Relaxed structures: P-3m1 La2O2Se(0001) on R-3c Al2O3(01-12)

5 cells of La2O2Se(0001) on 3 of Al2O3(01-12), with [1-100] along [20-2-1]; the film is strained by +5.0% and −3.4% in the plane and −0.5% along its normal. The learned potential PET-MAD placed the film on the substrate, for up to three pairs of terminations. DFT then relaxed up to 6 Å on each side of the interface, with the rest of the substrate held and the rest of the film rigid, and the same atoms of each slab alone.

The interface (60 Al, 30 La, 120 O and 15 Se atoms), relaxed in r2SCAN+rVV10:
225
Lattice="4.7491 5.1145 0 -9.4981 5.1145 0 0 0 50.4" pbc="T T F"
O -1.608 1.017 6.607
O -5.515 3.575 6.609
O -0.766 3.575 6.609
O -6.357 6.132 6.607
O -1.608 6.132 6.607
O -5.515 8.689 6.609
Al -0.135 0.123 7.016
Al -2.239 2.68 7.016
Al -4.884 5.237 7.016
Al -0.135 5.237 7.016
Al -6.988 7.795 7.016
Al -2.239 7.795 7.016
O 0.93 1.597 7.522
O -3.304 4.154 7.522
O 1.445 4.154 7.522
O -3.819 6.712 7.522
O 0.93 6.712 7.522
O -3.304 9.268 7.522
Al -4.731 3.032 8.298
Al 0.019 3.032 8.298
Al -7.141 5.589 8.297
Al -2.392 5.589 8.297
Al 2.357 5.589 8.297
Al -4.731 8.146 8.298
O -1.639 2.291 8.746
O -5.484 4.849 8.747
O -0.735 4.849 8.747
O 4.014 4.849 8.747
O -6.388 7.406 8.746
O -1.639 7.406 8.746
O -4.013 3.118 10.024
O 0.736 3.118 10.024
O -7.86 5.676 10.023
O -3.111 5.676 10.023
O 1.638 5.676 10.023
O -4.013 8.232 10.024
Al -2.373 2.348 10.409
Al -4.75 4.905 10.41
Al -0.001 4.905 10.41
Al -7.122 7.462 10.409
Al -2.373 7.463 10.409
Al -4.75 10.02 10.41
O -0.92 1.233 11.117
O -6.203 3.791 11.117
O -1.454 3.791 11.117
O 3.295 3.791 11.117
O -5.669 6.348 11.117
O -0.92 6.348 11.117
Al -4.749 2.676 11.825
Al 0 2.676 11.825
Al -7.124 5.233 11.825
Al -2.375 5.233 11.825
Al 2.375 5.233 11.825
Al -4.749 7.79 11.825
O -3.102 1.909 12.18
O 1.647 1.909 12.18
O -4.022 4.466 12.18
O 0.727 4.466 12.18
O -3.102 7.023 12.18
O -4.022 9.58 12.18
O -0.727 2.763 13.525
O -6.396 5.32 13.525
O -1.647 5.32 13.525
O 3.102 5.32 13.525
O -5.476 7.878 13.525
O -0.727 7.878 13.525
Al -2.374 1.996 13.881
Al -4.749 4.553 13.881
Al 0 4.553 13.881
Al -7.124 7.11 13.881
Al -2.374 7.11 13.881
Al -4.749 9.668 13.881
O -3.295 3.438 14.589
O 1.454 3.438 14.589
O -8.578 5.995 14.589
O -3.829 5.995 14.589
O 0.92 5.995 14.589
O -3.295 8.553 14.589
Al 0 2.323 15.297
Al -7.124 4.881 15.297
Al -2.374 4.881 15.297
Al 2.374 4.881 15.297
Al -4.749 7.438 15.297
Al 0 7.438 15.297
O -1.647 1.556 15.652
O -5.476 4.113 15.652
O -0.727 4.113 15.652
O -6.396 6.671 15.652
O -1.647 6.671 15.652
O -5.476 9.228 15.652
O -4.022 2.411 16.997
O 0.727 2.411 16.997
O -7.851 4.968 16.997
O -3.102 4.968 16.997
O 1.647 4.968 16.997
O -4.022 7.525 16.997
Al -2.375 1.643 17.353
Al -4.749 4.201 17.353
Al 0 4.201 17.353
Al -7.124 6.758 17.353
Al -2.374 6.758 17.353
Al -4.749 9.315 17.353
O -0.918 5.646 18.038
O -0.921 0.524 18.066
O -1.455 3.083 18.052
O -5.669 5.647 18.062
O -6.201 8.197 18.057
O -1.454 8.201 18.055
Al -2.378 4.535 18.735
Al -0.007 1.965 18.776
Al -7.135 4.524 18.773
Al 2.386 4.517 18.777
Al -4.751 7.095 18.784
Al 0.003 7.077 18.763
O 0.74 3.75 19.13
O -4.017 3.759 19.123
O -7.861 6.321 19.142
O -3.096 6.333 19.14
O 1.644 6.302 19.142
O -4.021 8.87 19.164
O -1.594 4.624 20.374
O -0.737 2.05 20.47
O -6.426 4.6 20.45
O 3.087 4.557 20.486
O -5.458 7.168 20.481
O -0.726 7.169 20.455
Al -4.797 3.836 20.804
Al 0.036 3.835 20.823
Al -7.136 6.402 20.841
Al -2.364 6.471 20.845
Al 2.366 6.356 20.852
Al -4.756 8.925 20.91
O -3.802 5.258 21.512
O -3.293 2.728 21.55
O 1.401 2.714 21.624
O -8.614 5.257 21.642
O 0.889 5.27 21.597
O -3.284 7.829 21.699
Al -2.327 4.218 21.953
Al -0.091 1.634 22.29
Al -7.085 4.243 22.331
Al 2.408 4.162 22.316
Al -4.778 6.675 22.307
Al -0.002 6.787 22.298
O -5.46 3.403 22.537
O 3.079 5.899 22.544
O -6.433 5.972 22.497
O -0.895 3.387 22.601
O -1.601 5.85 22.614
O -5.497 8.401 22.737
O 1.795 4.064 24.035
O -4.378 6.116 24.029
O 0.182 1.618 24.103
O 0.609 6.744 24.069
O -7.199 4.284 24.209
La -0.407 4.661 24.558
La -7.229 6.825 24.644
La -4.859 3.869 24.806
La 2.859 6.021 24.91
La -3.842 7.968 25.144
Se -2.449 3.277 26.747
Se -1.526 7.167 26.849
Se 1.343 4.163 27.031
Se -9.156 5.214 26.975
Se -5.382 6.159 27.058
La -0.264 2.444 28.989
La -6.939 4.48 29.014
La -3.124 5.51 28.997
La 0.685 6.516 28.986
La -5.981 8.58 29.007
O -4.698 3.766 29.625
O -0.899 4.788 29.625
O 2.901 5.811 29.625
O -7.547 6.834 29.625
O -3.748 7.857 29.625
O -0.288 2.465 31.382
O -6.937 4.511 31.382
O -3.138 5.534 31.382
O 0.662 6.557 31.382
O -5.987 8.603 31.382
La -4.71 3.801 32.009
La -0.91 4.824 32.009
La 2.889 5.847 32.009
La -7.559 6.87 32.009
La -3.76 7.893 32.009
Se -2.49 3.112 34.059
Se 1.309 4.135 34.059
Se -9.139 5.158 34.059
Se -5.34 6.181 34.059
Se -1.54 7.203 34.059
La -0.274 2.428 36.113
La -6.922 4.474 36.113
La -3.123 5.497 36.113
La 0.676 6.519 36.113
La -5.973 8.565 36.113
O -4.698 3.766 36.739
O -0.899 4.788 36.739
O 2.901 5.811 36.739
O -7.547 6.834 36.739
O -3.748 7.857 36.739
O -0.288 2.465 38.496
O -6.937 4.511 38.496
O -3.138 5.534 38.496
O 0.662 6.557 38.496
O -5.987 8.603 38.496
La -4.71 3.801 39.123
La -0.91 4.824 39.123
La 2.889 5.847 39.123
La -7.559 6.87 39.123
La -3.76 7.893 39.123
Se -2.485 3.099 41.187
Se 1.314 4.122 41.187
Se -9.134 5.145 41.187
Se -5.335 6.168 41.187
Se -1.536 7.191 41.187
La -0.257 2.391 43.257
La -6.906 4.437 43.257
La -3.107 5.46 43.257
La 0.692 6.483 43.257
La -5.956 8.528 43.257
O -4.71 3.817 43.799
O -0.911 4.839 43.799
O 2.889 5.862 43.799
O -7.559 6.885 43.799
O -3.76 7.908 43.799

The strained slab of P-3m1 La2O2Se(0001) alone (30 La, 30 O and 15 Se atoms), relaxed in r2SCAN+rVV10:
75
Lattice="4.7491 5.1145 0 -9.4981 5.1145 0 0 0 33.6" pbc="T T F"
O -0.307 2.445 7.078
O -6.956 4.491 7.079
O -3.158 5.518 7.079
O 0.64 6.538 7.079
O -6.008 8.587 7.079
La -4.756 3.866 7.634
La -0.956 4.891 7.633
La 2.844 5.91 7.633
La -7.605 6.935 7.633
La -3.805 7.958 7.633
Se -2.528 3.149 9.682
Se 1.271 4.172 9.683
Se -9.176 5.195 9.683
Se -5.377 6.218 9.683
Se -1.578 7.241 9.683
La -0.303 2.446 11.734
La -6.952 4.491 11.734
La -3.153 5.514 11.734
La 0.647 6.537 11.734
La -6.002 8.582 11.734
O -4.724 3.775 12.364
O -0.925 4.798 12.364
O 2.874 5.821 12.364
O -7.574 6.843 12.364
O -3.774 7.866 12.364
O -0.315 2.475 14.121
O -6.963 4.52 14.121
O -3.164 5.543 14.121
O 0.635 6.566 14.121
O -6.014 8.612 14.121
La -4.736 3.811 14.748
La -0.937 4.834 14.748
La 2.862 5.856 14.748
La -7.586 6.879 14.748
La -3.786 7.902 14.748
Se -2.517 3.121 16.798
Se 1.283 4.144 16.798
Se -9.165 5.167 16.798
Se -5.366 6.19 16.798
Se -1.567 7.213 16.798
La -0.3 2.437 18.852
La -6.949 4.483 18.852
La -3.149 5.506 18.852
La 0.65 6.529 18.852
La -5.999 8.574 18.852
O -4.724 3.775 19.478
O -0.925 4.798 19.478
O 2.874 5.821 19.478
O -7.574 6.843 19.478
O -3.774 7.866 19.478
O -0.315 2.475 21.235
O -6.963 4.52 21.235
O -3.164 5.543 21.235
O 0.635 6.566 21.235
O -6.014 8.612 21.235
La -4.736 3.811 21.862
La -0.937 4.834 21.862
La 2.862 5.856 21.862
La -7.586 6.879 21.862
La -3.786 7.902 21.862
Se -2.512 3.108 23.926
Se 1.287 4.131 23.926
Se -9.161 5.154 23.926
Se -5.361 6.177 23.926
Se -1.562 7.2 23.926
La -0.284 2.4 25.996
La -6.932 4.446 25.996
La -3.133 5.469 25.996
La 0.666 6.492 25.996
La -5.983 8.538 25.996
O -4.736 3.826 26.538
O -0.937 4.849 26.538
O 2.862 5.872 26.538
O -7.586 6.894 26.538
O -3.786 7.917 26.538
